Relaxed structures from a DFT study of one Bi atom on free-standing monolayer 1H-WSe2 with two Se vacancies, one in each face and as close as they can be

They can include metastable forms and reference structures, such as a clean host or a free molecule. Learned potentials proposed many of the starting structures, and made any amorphous part.

A slab (BiSe52W27, net moment 1 μB), relaxed in r2SCAN+rVV10:
80
Lattice="14.8463 8.5715 0 -14.8463 8.5715 0 0 0 17" pbc="T T F"
Se 1.571 2.728 6.54
Se -4.936 2.85 6.467
Se -1.607 2.766 6.534
Se 4.923 2.843 6.472
Se -6.608 5.719 6.461
Se -3.291 5.699 6.463
Se -0.003 5.67 6.487
Se 3.281 5.679 6.468
Se 6.609 5.713 6.467
Se 9.95 5.746 6.496
Se -11.688 8.569 6.537
Se -8.281 8.574 6.465
Se -4.951 8.581 6.458
Se -1.649 8.57 6.462
Se 1.647 8.559 6.462
Se 4.952 8.562 6.459
Se 8.286 8.572 6.471
Se 11.683 8.582 6.546
Se -6.592 11.441 6.466
Se -0.001 11.447 6.468
Se 3.29 11.442 6.461
Se 6.596 11.429 6.461
Se -3.277 11.466 6.472
Se 4.913 14.303 6.484
Se -1.57 14.411 6.546
Se 1.593 14.371 6.531
W -6.598 3.811 8.125
W -3.301 3.801 8.14
W 3.276 3.777 8.142
W 6.592 3.805 8.129
W -8.26 6.669 8.132
W -4.948 6.669 8.12
W -1.651 6.662 8.132
W 1.644 6.653 8.134
W 4.943 6.652 8.124
W 8.263 6.67 8.138
W -9.93 9.519 8.139
W -6.61 9.527 8.123
W -3.296 9.538 8.123
W 0.002 9.526 8.126
W 3.299 9.523 8.12
W 6.608 9.519 8.123
W 9.925 9.535 8.146
W -4.938 12.395 8.137
W -1.625 12.409 8.146
W 1.643 12.387 8.138
W 4.943 12.382 8.13
W -0.02 3.781 8.188
W 11.586 6.695 8.197
W -13.396 9.393 8.238
W 3.27 15.237 8.184
W -1.508 0.918 8.265
W 0.054 15.399 8.258
Se 1.626 2.804 9.83
Se -4.956 2.865 9.801
Se 4.94 2.851 9.797
Se -6.598 5.719 9.787
Se -3.306 5.719 9.794
Se -0.005 5.723 9.814
Se 3.294 5.697 9.796
Se 6.597 5.712 9.791
Se 9.9 5.717 9.819
Se -11.592 8.575 9.831
Se -8.26 8.575 9.794
Se -4.951 8.579 9.782
Se -1.652 8.576 9.788
Se 1.652 8.569 9.788
Se 4.951 8.564 9.782
Se 8.258 8.576 9.797
Se -6.599 11.429 9.791
Se -3.287 11.44 9.797
Se 0.004 11.424 9.799
Se 3.299 11.422 9.794
Se 6.599 11.424 9.788
Se -1.602 14.31 9.849
Se 4.956 14.277 9.812
Se -1.675 2.857 9.858
Se 11.575 8.605 9.855
Se 1.64 14.27 9.851
Bi 14.825 8.565 10.542

A slab (BiSe52W27, net moment 1 μB), relaxed in r2SCAN+rVV10:
80
Lattice="14.8463 8.5715 0 -14.8463 8.5715 0 0 0 17" pbc="T T F"
Se 1.569 2.741 6.545
Se -1.604 2.777 6.542
Se -4.939 2.875 6.466
Se 4.927 2.869 6.471
Se -6.603 5.742 6.46
Se -3.286 5.715 6.468
Se -0.003 5.682 6.493
Se 3.277 5.696 6.472
Se 6.604 5.736 6.465
Se -9.929 5.756 6.482
Se 9.944 5.768 6.493
Se -11.664 8.596 6.532
Se -8.27 8.597 6.462
Se -4.943 8.603 6.459
Se -1.645 8.59 6.465
Se 1.644 8.581 6.465
Se 4.944 8.585 6.459
Se 8.274 8.595 6.467
Se 11.659 8.607 6.542
Se -6.589 11.464 6.465
Se -3.274 11.492 6.472
Se -0.001 11.477 6.471
Se 3.286 11.47 6.462
Se 6.592 11.454 6.46
Se -1.57 14.448 6.545
Se 1.59 14.41 6.532
W -6.6 3.834 8.125
W -3.302 3.815 8.144
W 3.279 3.794 8.145
W 6.594 3.829 8.128
W -8.255 6.694 8.13
W -4.944 6.69 8.121
W -1.648 6.68 8.135
W 1.642 6.672 8.137
W 4.939 6.675 8.124
W 8.257 6.693 8.135
W -9.915 9.544 8.138
W 3.294 9.549 8.121
W 6.6 9.543 8.121
W -6.603 9.55 8.121
W -3.291 9.563 8.124
W 0.002 9.552 8.128
W 9.911 9.558 8.144
W -4.937 12.419 8.137
W -1.626 12.441 8.145
W 1.643 12.421 8.138
W 4.942 12.408 8.13
W -0.019 3.792 8.194
W -11.566 6.701 8.183
W 11.573 6.727 8.194
W -13.35 9.399 8.246
W 0.052 15.469 8.246
W -1.543 0.914 8.273
Se 1.632 2.817 9.838
Se -4.962 2.888 9.802
Se 4.947 2.875 9.798
Se -9.886 5.731 9.812
Se -6.596 5.742 9.787
Se -3.304 5.737 9.796
Se -0.004 5.739 9.818
Se 3.293 5.717 9.797
Se 6.595 5.735 9.79
Se 9.894 5.74 9.817
Se -11.561 8.601 9.84
Se -8.249 8.598 9.794
Se -4.945 8.602 9.782
Se -1.649 8.599 9.79
Se 1.65 8.593 9.79
Se 4.944 8.588 9.782
Se 8.246 8.599 9.796
Se 6.596 11.448 9.787
Se -6.596 11.452 9.79
Se -3.284 11.468 9.797
Se 0.003 11.456 9.798
Se 3.296 11.451 9.794
Se 1.638 14.318 9.841
Se -1.603 14.355 9.838
Se -1.678 2.866 9.862
Se 11.545 8.627 9.862
Bi -0.02 0.038 10.541

A slab (BiSe52W27, net moment 1 μB), relaxed in r2SCAN+rVV10:
80
Lattice="14.8463 8.5715 0 -14.8463 8.5715 0 0 0 17" pbc="T T F"
Se 3.264 5.878 6.742
Se -8.125 8.46 6.742
Se 11.497 8.526 6.746
Se -1.714 14.266 6.746
Se -1.676 2.885 6.792
Se -6.574 5.651 6.798
Se -3.317 5.714 6.8
Se 6.535 5.658 6.826
Se 9.864 5.695 6.842
Se -0.03 5.772 6.826
Se 8.2 8.521 6.789
Se -4.942 8.553 6.808
Se -1.679 8.584 6.789
Se 1.606 8.625 6.798
Se 4.936 8.587 6.808
Se -6.679 11.402 6.826
Se -3.367 11.413 6.789
Se -0.056 11.44 6.814
Se 3.289 11.414 6.8
Se 6.594 11.397 6.789
Se 9.879 11.375 6.814
Se 1.66 14.25 6.792
Se 4.983 14.231 6.826
Se 1.576 2.975 6.889
Se -11.482 8.449 6.889
Se 4.77 2.755 6.958
W -3.323 3.815 8.473
W 6.525 3.768 8.506
W -0.126 3.909 8.523
W 3.188 4.185 8.529
W -8.18 6.605 8.489
W -4.954 6.641 8.471
W 8.18 6.643 8.478
W -1.688 6.705 8.475
W 4.917 6.699 8.486
W 11.564 6.677 8.473
W 1.63 6.757 8.49
W -9.629 9.24 8.529
W 9.846 9.443 8.462
W -6.587 9.481 8.486
W -3.313 9.526 8.467
W -0.048 9.541 8.466
W 3.274 9.533 8.47
W 6.593 9.512 8.467
W 12.909 9.619 8.471
W -5.004 12.335 8.478
W 4.962 12.33 8.474
W 8.238 12.331 8.466
W -1.747 12.377 8.462
W 1.642 12.358 8.472
W -0.062 14.942 8.471
W 3.322 15.081 8.523
W 2.861 1.652 8.611
Bi 0.522 0.302 8.941
Se 4.798 2.771 10.12
Se -3.323 5.715 10.142
Se 9.87 5.699 10.111
Se -4.923 8.548 10.139
Se 8.206 8.532 10.149
Se -1.681 8.594 10.147
Se 4.941 8.606 10.139
Se -3.355 11.412 10.149
Se -0.061 11.437 10.117
Se 3.287 11.409 10.142
Se 6.602 11.391 10.147
Se 9.874 11.372 10.117
Se -1.725 2.894 10.187
Se -6.557 5.637 10.15
Se 6.547 5.681 10.155
Se -0.05 5.816 10.164
Se 11.501 8.548 10.195
Se 1.602 8.647 10.15
Se -6.653 11.401 10.155
Se 1.643 14.203 10.187
Se 5.012 14.192 10.164
Se -1.693 14.258 10.195
Se 1.586 3.118 10.257
Se 3.274 5.93 10.258
Se -11.353 8.387 10.257
Se -8.074 8.442 10.257

A slab (BiSe52W27, net moment 1 μB), relaxed in r2SCAN+rVV10:
80
Lattice="14.8463 8.5715 0 -14.8463 8.5715 0 0 0 17" pbc="T T F"
Se 1.587 3.118 6.744
Se 3.274 5.93 6.742
Se -11.353 8.387 6.744
Se -8.074 8.443 6.742
Se -1.724 2.893 6.814
Se -6.558 5.637 6.849
Se 6.546 5.681 6.845
Se -0.05 5.816 6.836
Se 11.5 8.548 6.805
Se 1.602 8.646 6.849
Se -6.654 11.401 6.845
Se 1.643 14.204 6.814
Se 5.011 14.193 6.836
Se -1.694 14.258 6.805
Se 4.798 2.771 6.88
Se -3.323 5.714 6.857
Se 9.87 5.699 6.889
Se -4.923 8.548 6.861
Se 8.205 8.532 6.851
Se -1.681 8.594 6.853
Se 4.941 8.607 6.861
Se -3.355 11.412 6.851
Se -0.061 11.438 6.883
Se 3.287 11.409 6.857
Se 6.602 11.391 6.853
Se 9.874 11.372 6.883
Bi 0.523 0.302 8.06
W 2.86 1.652 8.389
W -3.323 3.815 8.527
W 6.525 3.768 8.494
W -0.125 3.908 8.477
W 3.188 4.185 8.471
W -8.181 6.605 8.511
W -4.954 6.641 8.529
W 8.18 6.643 8.522
W -1.688 6.705 8.525
W 4.917 6.699 8.514
W 11.564 6.677 8.527
W 1.63 6.756 8.511
W -9.629 9.241 8.471
W 9.845 9.442 8.538
W -6.587 9.481 8.514
W -3.313 9.526 8.532
W -0.048 9.541 8.533
W 3.274 9.533 8.529
W 6.593 9.512 8.532
W 12.909 9.618 8.529
W -5.004 12.335 8.522
W 4.962 12.33 8.525
W 8.238 12.331 8.533
W -1.747 12.377 8.538
W 1.642 12.359 8.528
W -0.063 14.943 8.529
W 3.322 15.081 8.477
Se 4.771 2.755 10.042
Se 1.576 2.975 10.112
Se -11.482 8.45 10.112
Se -1.676 2.884 10.208
Se -6.574 5.651 10.202
Se -3.317 5.714 10.2
Se 6.534 5.658 10.174
Se 9.864 5.695 10.158
Se -0.03 5.772 10.174
Se 8.199 8.521 10.211
Se -4.942 8.553 10.192
Se -1.679 8.584 10.211
Se 1.606 8.625 10.202
Se 4.935 8.588 10.192
Se -6.679 11.402 10.174
Se -3.368 11.412 10.211
Se -0.056 11.44 10.186
Se 3.289 11.414 10.2
Se 6.594 11.397 10.211
Se 9.879 11.375 10.186
Se 4.983 14.232 10.174
Se 1.659 14.25 10.208
Se 3.264 5.878 10.257
Se -8.125 8.46 10.257
Se 11.497 8.526 10.254
Se -1.714 14.266 10.254
